Relaxed structures from a DFT study of an O vacancy in a stack of amorphous Al2O3 between W(110) electrodes with 6.2 more O per nm²

They can include metastable forms and reference structures, such as a clean host or a free molecule. Learned potentials proposed many of the starting structures, and made any amorphous part.

A periodic cell (Al66O112W80), relaxed in r2SCAN:
258
Lattice="10.3903 0 0 -0.9665 10.9352 0 0.2203 -0.4904 27.9733" pbc="T T T"
W 5.724 1.519 -0.002
W 0.174 5.739 0.015
W 5.214 6.974 0.049
W 5.049 9.623 0.021
W 3.162 2.236 0.145
W 0.544 2.866 0.068
W 5.668 4.183 0.092
W 2.67 7.661 0.084
W 8.966 10.079 2.145
W 4.618 0.491 2.215
W 1.973 1.182 2.243
W 9.665 1.889 2.192
W 7.047 2.539 2.221
W 1.695 3.941 2.207
W 9.43 4.62 2.18
W 6.785 5.27 2.201
W 1.459 6.663 2.209
W 9.219 7.35 2.177
W 6.551 8.008 2.15
W 1.227 9.399 2.179
W 6.288 10.731 2.159
W 4.357 3.242 2.254
W 4.116 5.958 2.265
W 3.879 8.7 2.259
W 0.731 0.152 4.434
W 8.475 0.839 4.438
W 0.254 5.616 4.448
W 7.992 6.298 4.417
W 0.01 8.362 4.428
W 7.746 9.046 4.398
W 5.09 9.723 4.432
W 5.804 1.527 4.473
W 3.147 2.204 4.484
W 0.499 2.891 4.469
W 8.223 3.578 4.455
W 5.577 4.249 4.484
W 2.915 4.935 4.489
W 5.33 6.981 4.454
W 2.658 7.68 4.467
W 2.417 10.414 4.476
W 9.226 7.328 6.618
W 6.54 8.012 6.612
W 6.281 10.756 6.647
W 4.611 0.498 6.741
W 9.654 1.852 6.673
W 7.013 2.561 6.712
W 9.453 4.589 6.718
W 6.79 5.269 6.697
W 4.12 5.939 6.73
W 1.476 6.609 6.701
W 3.85 8.703 6.688
W 1.226 9.405 6.701
W 8.946 10.085 6.664
W 1.943 1.162 6.759
W 4.35 3.254 6.764
W 1.684 3.918 6.762
W -0.007 8.27 8.741
W 3.134 2.188 8.835
W 7.996 6.332 8.769
W 5.333 7.118 8.789
W 7.802 9.033 8.759
W 5.245 9.721 8.81
W 8.432 0.898 8.921
W 5.739 1.557 8.914
W 0.409 2.797 8.918
W 2.686 7.693 8.858
W 0.675 0.167 9.033
W 8.211 3.538 8.953
W 0.226 5.753 8.984
W 5.568 4.256 9.105
W 2.928 4.936 9.125
W 2.395 10.305 9.07
O 6.501 6.011 10.148
O 1.964 3.234 10.224
O 9.31 9.379 10.22
O 6.761 0.422 10.255
O 9.83 4.012 10.306
O 4.215 1.14 10.406
O 9.903 1.196 10.537
O 1.032 10.746 10.537
O 6.942 3.522 10.621
O 4.256 4.5 10.712
O 1.602 5.616 10.654
O 2.642 8.736 10.813
Al 4.377 8.197 11.025
Al 0.762 4.21 11.507
Al 6.898 6.704 11.709
Al 1.14 9.467 11.78
Al 6.793 -0.084 11.923
Al 8.642 9.57 11.858
Al 4.01 0.972 12.167
O 5.245 6.951 12.236
O 8.122 7.922 12.166
O 5.106 9.313 12.223
O 8.482 -0.094 12.296
Al 9.686 1.422 12.349
Al 7.328 3.869 12.269
Al 4.093 4.156 12.392
O 0.653 7.836 12.446
O 0.653 2.695 12.545
O 7.96 5.508 12.528
O 3.398 2.535 12.829
O 0.278 5.411 12.786
Al 9.439 6.71 12.761
O -0.38 10.212 12.772
O 2.313 10.408 12.82
O 5.645 0.822 12.942
O 8.275 2.566 12.967
Al 1.759 6.539 13.015
O 5.742 4.163 13.169
O 2.912 5.151 13.293
Al 5.05 8.098 13.622
O 3.249 7.869 13.67
Al 1.869 2.541 13.789
O 9.862 1.035 14.208
Al 2.449 9.319 14.222
O 9.191 7.295 14.491
Al 0.73 -0.201 14.593
Al 5.717 0.285 14.667
O 2.04 1.04 14.693
Al 8.515 2.012 14.659
Al 5.755 5.011 14.71
O 6.182 6.764 14.678
O 5.496 9.483 14.773
O 0.837 9.214 14.898
O 1.466 6.541 14.965
O 1.614 3.671 15.178
Al 2.546 5.187 15.182
O 7.128 1.222 15.371
Al 7.713 7.242 15.427
O 3.258 10.275 15.422
O 4.735 1.649 15.469
O 4.239 4.851 15.515
Al 0.244 7.675 15.468
O 9.05 3.406 15.65
Al 3.273 0.762 15.896
O 6.46 3.919 16.013
Al 0.29 3.598 16.371
O 7.438 8.691 16.415
O -0.602 10.619 16.406
Al 6.04 2.188 16.549
Al 5.717 9.121 16.503
O 8.13 6.043 16.596
Al 8.015 4.34 16.705
O -0.496 7.922 17.104
Al 4.395 4.426 17.249
O 4.544 8.048 17.155
Al 8.848 9.406 17.248
O 0.128 5.11 17.301
O 2.763 5.337 17.295
O 2.631 0.799 17.526
O 0.384 2.358 17.474
O 4.606 2.742 17.666
Al 0.641 0.749 17.93
O 5.423 10.262 17.855
O 7.082 1.829 17.967
Al 9.317 6.41 17.989
Al 3.762 6.836 18.131
O 5.242 5.653 18.192
O 9.256 -0.304 18.351
O 2.489 8.36 18.413
O 8.005 4.369 18.458
Al 1.482 5.303 18.631
Al 3.966 9.423 18.612
Al 3.744 1.513 18.683
Al 7.662 0.283 18.838
O 7.96 6.798 19.192
Al 7.572 2.902 19.315
Al 6.625 5.405 19.323
O 0.3 6.548 19.264
Al 1.088 8.169 19.47
O 4.302 0.016 19.567
O 2.957 6.097 19.584
O -0.002 9.461 19.591
O 0.973 1.134 19.729
O 6.066 3.656 19.848
O 0.908 4.141 19.846
O 4.608 8.294 19.903
O 8.44 1.606 20.016
O 3.339 2.643 19.961
Al 1.6 2.627 20.39
O 6.209 10.512 20.535
Al 0.907 -0.269 20.834
Al 3.395 7.255 20.826
Al -0.175 5.227 20.924
Al 4.803 3.238 21.038
O 6.467 6.039 21.024
Al 7.893 7.131 20.966
O 1.821 8.023 21.108
O 8.881 4.144 21.266
Al 5.533 9.032 21.298
Al 4.049 0.117 21.416
Al 8.32 0.631 21.466
O 9.503 6.81 21.557
O 9.825 -0.254 21.841
O 3.918 4.607 21.824
O 2.3 0.213 21.889
O 4.839 1.649 21.893
O 7.21 8.498 21.878
O 1.143 5.571 22.069
O 4.025 9.695 22.11
O 1.658 2.793 22.159
O 4.435 7.219 22.254
O 6.15 3.794 22.378
Al 5.389 5.577 22.435
Al 0.762 7.344 22.422
Al 7.906 3.535 22.54
O 7.597 1.756 22.617
Al 2.322 4.403 22.568
Al 8.511 9.19 23.146
O -0.081 8.709 23.194
Al 5.903 2.057 23.311
Al 1.531 1.372 23.413
Al 3.652 8.471 23.52
O 2.205 7.257 23.717
O 5.912 5.877 24.095
O 7.586 10.473 24.135
O 0.022 2.189 24.199
O 5.721 0.52 24.252
O 3.097 1.679 24.275
O 8.054 3.849 24.28
O 2.576 4.554 24.287
O 0.941 -0.042 24.432
O 8.163 7.827 24.363
O 5.314 8.68 24.359
O 2.553 9.699 24.381
O 5.293 3.152 24.655
O -0.099 5.365 24.673
Al 0.799 9.293 24.775
Al 5.963 10.303 24.848
Al 4.079 0.338 24.918
Al 6.529 7.341 24.939
Al 3.556 3.268 25.039
Al 9.715 3.65 24.958
Al 1.582 6.071 24.959
Al 9.768 0.607 25.113
Al 6.509 4.497 25.255
Al 9.228 6.74 25.427
O 0.447 7.615 25.555
O 7.652 5.878 25.857
O 8.664 1.61 26.166
O 5.109 4.896 26.546
O 8.774 10.224 26.533
O 6.879 -0.326 26.611
O 2.753 3.025 26.579
O 2.176 5.758 26.619
O 6.331 7.953 26.644
O 1.043 9.729 26.614
O 4.265 0.523 26.654
O 10.213 3.613 26.683
W 8.353 2.965 27.849
W 0.242 7.872 27.778
W 8.636 0.383 27.872
W 8.203 5.792 27.916
W 8.112 8.456 27.925
W 0.871 -0.211 27.97
W 3.208 4.486 27.961
W 2.643 9.784 27.961

A periodic cell (Al66O112W80), relaxed in r2SCAN:
258
Lattice="10.3903 0 0 -0.9665 10.9352 0 0.2203 -0.4904 27.9733" pbc="T T T"
W 0.158 5.739 0.01
W 5.205 6.98 0.045
W 5.037 9.631 0.013
W 3.155 2.25 0.138
W 0.525 2.871 0.07
W 5.661 4.196 0.084
W 2.655 7.669 0.077
W 8.956 10.093 2.137
W 4.61 0.504 2.206
W 1.965 1.193 2.236
W 9.656 1.906 2.186
W 7.041 2.557 2.217
W 1.689 3.956 2.207
W 9.421 4.639 2.18
W 6.776 5.285 2.206
W 1.454 6.675 2.207
W 9.208 7.363 2.177
W 6.543 8.025 2.154
W 1.219 9.41 2.178
W 6.281 10.747 2.152
W 4.348 3.256 2.251
W 4.112 5.974 2.264
W 3.873 8.712 2.256
W 0.729 0.176 4.425
W 8.476 0.861 4.435
W 7.989 6.322 4.434
W 0.006 8.386 4.431
W 7.744 9.065 4.399
W 5.087 9.743 4.432
W 5.8 1.546 4.465
W 3.146 2.22 4.476
W 0.493 2.915 4.466
W 8.216 3.606 4.46
W 5.576 4.273 4.49
W 2.912 4.956 4.49
W 0.246 5.642 4.45
W 5.329 6.998 4.467
W 2.656 7.698 4.469
W 2.416 10.43 4.475
W 9.225 7.364 6.639
W 6.548 8.038 6.625
W 6.291 10.793 6.631
W 4.607 0.524 6.735
W 9.656 1.892 6.679
W 7.015 2.592 6.704
W 4.335 3.262 6.742
W 1.677 3.942 6.74
W 9.442 4.635 6.733
W 4.122 5.966 6.744
W 1.474 6.645 6.701
W 3.851 8.724 6.699
W 1.229 9.433 6.705
W 8.96 10.124 6.667
W 1.937 1.185 6.758
W 6.787 5.305 6.755
W 7.839 9.133 8.745
W 3.107 2.204 8.841
W 5.39 7.18 8.826
W 0.012 8.329 8.773
W 5.264 9.766 8.788
W 8.425 1 8.922
W 5.723 1.575 8.916
W 8.006 6.476 8.887
W 2.691 7.729 8.86
W 0.405 2.831 8.956
W 8.186 3.641 8.961
W 5.524 4.184 9.042
W 0.221 5.786 8.971
W 0.71 0.208 9.073
W 2.879 4.95 9.065
W 2.394 10.347 9.12
O 1.984 3.289 10.237
O 9.308 9.468 10.227
O 6.769 0.448 10.262
O 9.85 4.113 10.309
O 6.733 6.585 10.416
O 4.209 1.177 10.451
O 9.931 1.305 10.504
O 2.02 -0.182 10.626
O 6.95 3.938 10.552
O 4.255 4.655 10.613
O 1.609 5.677 10.576
O 2.718 8.837 10.875
Al 4.426 8.294 10.964
Al 0.826 4.282 11.508
Al 6.924 -0.053 11.917
Al 1.275 9.506 11.901
Al 8.794 9.629 11.92
Al 4.053 0.997 12.203
Al 4.4 5.217 12.224
O 4.994 6.888 12.211
Al 6.929 6.88 12.177
O 8.323 7.993 12.226
O 5.345 9.252 12.2
O 8.603 -0.065 12.318
Al 7.375 3.976 12.253
Al 9.575 1.591 12.386
O 0.671 2.738 12.509
O 0.772 7.883 12.522
O 8.063 5.564 12.629
O 8.175 2.56 12.715
O 0.411 5.466 12.827
Al 9.551 6.744 12.8
O 5.732 0.798 12.945
O -0.243 10.207 12.885
O 5.673 4.164 13.014
O 2.42 10.461 12.97
O 3.445 2.465 13.11
Al 1.818 6.653 13.224
O 3.014 5.316 13.337
Al 5.057 8.195 13.649
Al 1.752 2.472 13.828
O 3.299 8.018 13.88
Al 4.73 3.207 14.128
O 6.485 7.223 14.1
O 9.97 1.131 14.25
Al 2.569 9.49 14.469
Al 0.814 -0.217 14.644
O 9.335 7.323 14.551
Al 5.881 0.31 14.675
O 5.445 9.55 14.83
O 2.091 1.071 14.859
O 1.536 6.543 15.091
O 0.963 9.253 15.083
O 4.975 1.821 15.203
O 1.46 3.668 15.162
Al 2.539 5.105 15.256
Al 7.746 7.27 15.285
O 4.087 4.261 15.387
Al 8.947 1.669 15.543
O 7.278 1.043 15.649
O 8.847 3.495 15.579
Al 0.323 7.703 15.582
O 3.359 10.532 15.674
Al 3.381 1.056 16.057
Al 0.098 3.641 16.276
O -0.804 10.506 16.343
O 7.393 8.624 16.424
O 6.241 3.701 16.481
O 8.027 6.054 16.514
Al 5.711 9.134 16.543
Al 7.788 4.374 16.645
Al 6.151 1.967 16.776
O 10.16 2.039 16.975
Al 4.607 4.202 17.091
O 2.834 5.255 17.198
O -0.509 7.846 17.191
O 4.545 8.01 17.153
O 0.154 5.051 17.29
Al 8.777 9.28 17.301
O 2.341 0.843 17.527
O 4.424 2.238 17.491
Al 0.48 0.668 17.868
O 5.403 10.236 17.932
Al 9.217 6.285 17.977
Al 3.772 6.702 18.038
O 5.22 5.546 18.123
O 7.171 1.791 18.18
O 8.088 4.416 18.425
O 2.444 8.255 18.359
O 8.259 10.563 18.386
Al 1.505 5.258 18.582
Al 3.925 9.318 18.593
Al 3.521 1.313 18.752
Al 7.657 0.242 18.979
O 7.889 6.808 19.165
Al 6.587 5.375 19.287
O 0.242 6.438 19.272
Al 1.027 8.098 19.413
Al 7.766 2.972 19.479
O 2.945 6.022 19.519
O -0.009 9.442 19.543
O 4.163 -0.129 19.567
O 0.898 1.156 19.646
O 0.877 4.047 19.743
O 6.083 3.619 19.775
O 3.316 2.595 19.919
O 4.578 8.248 19.903
O 8.517 1.542 20.133
Al 1.585 2.591 20.398
O 6.164 10.487 20.626
Al 0.857 -0.282 20.777
Al -0.224 5.19 20.813
Al 3.356 7.194 20.777
Al 7.834 7.096 20.947
Al 4.813 3.2 20.984
O 6.416 5.998 20.989
O 8.762 4.056 21.07
O 1.765 7.934 21.052
Al 5.48 8.967 21.328
Al 4.006 0.059 21.423
O 9.43 6.717 21.544
Al 8.302 0.573 21.573
O 9.817 -0.326 21.832
O 2.247 0.216 21.825
O 4.82 1.603 21.845
O 3.887 4.561 21.777
O 7.172 8.448 21.877
O 1.082 5.489 21.993
O 1.625 2.768 22.146
O 3.961 9.639 22.108
O 4.396 7.178 22.22
O 6.118 3.76 22.324
Al 5.349 5.542 22.413
Al 0.717 7.271 22.395
Al 7.872 3.52 22.504
Al 2.296 4.379 22.549
O 7.567 1.75 22.652
Al 8.499 9.146 23.139
O -0.101 8.649 23.167
Al 5.86 2.022 23.296
Al 1.493 1.35 23.407
Al 3.607 8.421 23.511
O 2.172 7.192 23.666
O 5.894 5.849 24.064
O 7.541 10.46 24.083
O 5.675 0.48 24.225
O -0.006 2.171 24.174
O 8.053 3.877 24.22
O 3.069 1.646 24.254
O 2.555 4.528 24.262
O 5.28 8.642 24.332
O 0.894 -0.078 24.39
O 8.146 7.817 24.365
O 2.513 9.66 24.363
O 5.272 3.137 24.621
O -0.117 5.352 24.657
Al 0.761 9.267 24.767
Al 5.925 10.269 24.834
Al 4.041 0.299 24.917
Al 6.513 7.308 24.935
Al 3.537 3.244 25.018
Al 9.689 3.634 24.952
Al 1.556 6.052 24.958
Al 9.731 0.589 25.098
Al 6.493 4.481 25.254
Al 9.213 6.729 25.442
O 0.441 7.601 25.544
O 7.619 5.876 25.841
O 8.645 1.62 26.132
O 5.089 4.899 26.533
O 8.748 10.227 26.508
O 6.86 -0.323 26.59
O 4.248 0.527 26.642
O 2.753 3.028 26.561
O 2.174 5.758 26.605
O 6.311 7.961 26.627
O 1.026 9.744 26.594
O 10.21 3.611 26.668
W 8.339 2.973 27.835
W 0.233 7.873 27.79
W 8.621 0.395 27.855
W 3.201 4.49 27.95
W 8.182 5.802 27.919
W 8.095 8.46 27.916
W 0.854 -0.203 27.957
W 5.933 1.038 27.961
W 2.629 9.789 27.953

A periodic cell (Al66O112W80), relaxed in HSE06:
258
Lattice="10.3903 0 0 -0.9665 10.9352 0 0.2203 -0.4904 27.9733" pbc="T T T"
W 0.638 0.271 0.006
W 5.714 1.515 -0.001
W 0.172 5.723 0.012
W 5.05 9.622 0.026
W 3.161 2.242 0.146
W 0.527 2.864 0.09
W 5.676 4.195 0.095
W 5.216 6.98 0.057
W 2.667 7.651 0.086
W 8.963 10.088 2.142
W 4.619 0.501 2.21
W 1.975 1.19 2.24
W 9.662 1.906 2.19
W 7.051 2.555 2.221
W 1.694 3.953 2.209
W 9.429 4.639 2.184
W 6.783 5.279 2.203
W 1.455 6.673 2.206
W 9.214 7.357 2.181
W 6.55 8.02 2.156
W 1.227 9.408 2.18
W 6.285 10.74 2.159
W 4.352 3.252 2.25
W 4.116 5.969 2.263
W 3.876 8.707 2.259
W 0.727 0.17 4.421
W 8.476 0.855 4.436
W 0.247 5.636 4.447
W 7.989 6.317 4.428
W 0.004 8.378 4.427
W 7.742 9.06 4.399
W 5.089 9.739 4.427
W 5.8 1.545 4.464
W 3.147 2.219 4.471
W 0.495 2.91 4.462
W 8.214 3.602 4.457
W 5.578 4.269 4.487
W 2.915 4.953 4.487
W 5.33 6.993 4.463
W 2.656 7.696 4.465
W 2.414 10.426 4.471
W 9.222 7.357 6.628
W 6.543 8.032 6.617
W 6.28 10.782 6.627
W 4.606 0.521 6.722
W 1.94 1.181 6.746
W 9.647 1.884 6.666
W 7.012 2.588 6.699
W 4.338 3.268 6.743
W 1.673 3.941 6.73
W 9.437 4.629 6.723
W 6.791 5.303 6.744
W 4.122 5.965 6.736
W 1.471 6.639 6.689
W 3.844 8.721 6.689
W 1.222 9.43 6.689
W 8.951 10.112 6.655
W -0.007 8.32 8.745
W 7.825 9.103 8.732
W 3.108 2.208 8.813
W 5.377 7.174 8.811
W 2.684 7.731 8.832
W 5.252 9.751 8.787
W 8.409 0.962 8.897
W 5.71 1.568 8.886
W 0.409 2.837 8.911
W 0.216 5.783 8.945
W 7.983 6.453 8.87
W 0.683 0.206 9.031
W 8.188 3.597 8.954
W 5.542 4.199 9.064
W 2.894 4.946 9.058
W 2.386 10.339 9.093
O 6.737 0.452 10.233
O 1.972 3.288 10.193
O 9.311 9.456 10.196
O 9.838 4.085 10.268
O 4.181 1.179 10.406
O 6.67 6.417 10.368
O 9.899 1.267 10.491
O 1.595 5.665 10.54
O 1.992 -0.157 10.561
O 6.97 3.76 10.598
O 4.246 4.612 10.615
O 2.663 8.838 10.812
Al 4.366 8.261 10.953
Al 0.809 4.285 11.461
Al 1.176 9.506 11.813
Al 6.819 -0.103 11.874
Al 8.691 9.616 11.855
Al 6.873 6.835 12.129
Al 3.969 1.007 12.156
Al 4.365 5.178 12.227
O 4.982 6.847 12.197
O 8.251 7.966 12.159
O 5.261 9.222 12.197
O 8.504 -0.052 12.269
Al 9.643 1.499 12.299
Al 7.31 3.955 12.283
O 0.633 2.741 12.468
O 0.723 7.891 12.491
O 8.008 5.532 12.617
O 0.36 5.469 12.764
Al 9.502 6.744 12.763
O -0.36 10.243 12.812
O 5.645 0.791 12.91
O 2.32 10.458 12.874
O 8.198 2.581 12.954
O 5.628 4.099 13.041
O 3.389 2.469 13.095
Al 1.773 6.634 13.18
O 2.966 5.294 13.303
Al 5.022 8.177 13.654
Al 1.701 2.523 13.814
O 3.248 7.991 13.782
O 6.449 7.214 14.099
O 9.878 1.136 14.175
Al 4.632 3.196 14.179
Al 2.436 9.428 14.322
O 9.279 7.302 14.502
Al 0.693 -0.183 14.623
Al 5.718 0.272 14.642
Al 8.472 2.031 14.645
O 1.978 1.074 14.784
O 5.411 9.549 14.821
O 1.499 6.567 15.036
O 0.843 9.253 14.983
O 1.416 3.707 15.127
O 4.765 1.783 15.272
Al 2.49 5.133 15.294
Al 7.714 7.269 15.284
O 7.112 1.182 15.403
O 4.051 4.308 15.403
Al 0.261 7.695 15.532
O 3.251 10.437 15.505
O 8.893 3.441 15.64
Al 3.247 0.9 15.952
O 6.274 3.728 16.33
Al 0.137 3.596 16.365
O 7.408 8.675 16.375
O -0.73 10.607 16.384
O 8.022 6.065 16.514
Al 5.713 9.133 16.527
Al 6.144 2.009 16.738
Al 7.819 4.378 16.661
Al 4.66 4.207 17.087
O -0.532 7.896 17.14
O 2.805 5.337 17.192
O 4.579 8.006 17.17
Al 8.795 9.36 17.247
O 0.13 5.123 17.261
O 0.23 2.32 17.431
O 2.517 0.778 17.537
O 4.575 2.427 17.635
Al 0.557 0.733 17.923
O 5.398 10.266 17.884
Al 9.249 6.344 17.963
Al 3.789 6.708 18.047
O 7.219 1.781 18.095
O 5.246 5.536 18.13
O 8.059 4.401 18.422
O 2.489 8.296 18.4
O 8.294 10.558 18.405
Al 1.496 5.281 18.573
Al 3.961 9.341 18.632
Al 3.647 1.375 18.744
Al 7.695 0.25 18.939
O 7.921 6.786 19.178
Al 6.617 5.364 19.307
O 0.277 6.483 19.26
Al 7.758 2.942 19.413
O 2.975 6.042 19.526
Al 1.085 8.109 19.462
O 4.243 -0.086 19.599
O 0.021 9.41 19.639
O 0.988 1.108 19.719
O 6.127 3.609 19.82
O 0.927 4.099 19.794
O 4.626 8.263 19.926
O 3.349 2.591 19.965
O 8.52 1.554 20.104
Al 1.61 2.602 20.394
O 6.21 10.488 20.599
Al 0.912 -0.297 20.84
Al -0.183 5.199 20.849
Al 3.407 7.195 20.788
Al 4.836 3.201 21.01
O 6.448 6.004 21.008
Al 7.874 7.098 20.953
O 8.822 4.08 21.125
O 1.825 7.931 21.094
Al 5.525 8.99 21.332
Al 4.046 0.078 21.443
Al 8.336 0.587 21.542
O 9.475 6.74 21.55
O 3.92 4.566 21.804
O 9.842 -0.304 21.871
O 2.297 0.195 21.905
O 4.855 1.614 21.885
O 7.208 8.455 21.887
O 1.108 5.503 22.049
O 4.014 9.656 22.133
O 1.648 2.763 22.159
O 4.422 7.179 22.247
O 6.149 3.767 22.359
Al 5.382 5.545 22.432
Al 0.753 7.282 22.413
Al 7.903 3.52 22.507
O 7.601 1.746 22.646
Al 2.321 4.372 22.559
O -0.078 8.65 23.196
Al 8.52 9.152 23.157
Al 5.902 2.034 23.315
Al 1.532 1.338 23.423
Al 3.641 8.429 23.52
O 2.194 7.215 23.712
O 5.918 5.85 24.091
O 7.58 10.45 24.137
O 0.029 2.158 24.218
O 8.076 3.86 24.238
O 5.716 0.495 24.261
O 3.1 1.649 24.283
O 2.581 4.53 24.277
O 0.935 -0.083 24.437
O 8.167 7.808 24.382
O 5.31 8.648 24.361
O 2.551 9.662 24.402
O 5.299 3.14 24.648
O -0.097 5.339 24.692
Al 0.796 9.253 24.776
Al 4.077 0.307 24.932
Al 6.534 7.311 24.949
Al 5.957 10.273 24.856
Al 3.563 3.247 25.031
Al 9.709 3.623 24.969
Al 1.578 6.042 24.967
Al 9.77 0.583 25.128
Al 6.517 4.475 25.265
Al 9.231 6.718 25.448
O 0.454 7.588 25.573
O 7.639 5.87 25.864
O 8.662 1.599 26.169
O 6.873 -0.33 26.621
O 2.782 3.029 26.576
O 5.089 4.895 26.57
O 2.177 5.749 26.63
O 1.021 9.689 26.641
O 8.758 10.212 26.556
O 4.261 0.512 26.671
O 10.211 3.596 26.698
O 6.327 7.951 26.655
W 8.351 2.955 27.844
W 0.244 7.875 27.78
W 8.621 0.388 27.867
W 8.201 5.806 27.92
W 8.107 8.453 27.923
W 3.212 4.482 27.954
W 2.634 9.784 27.969
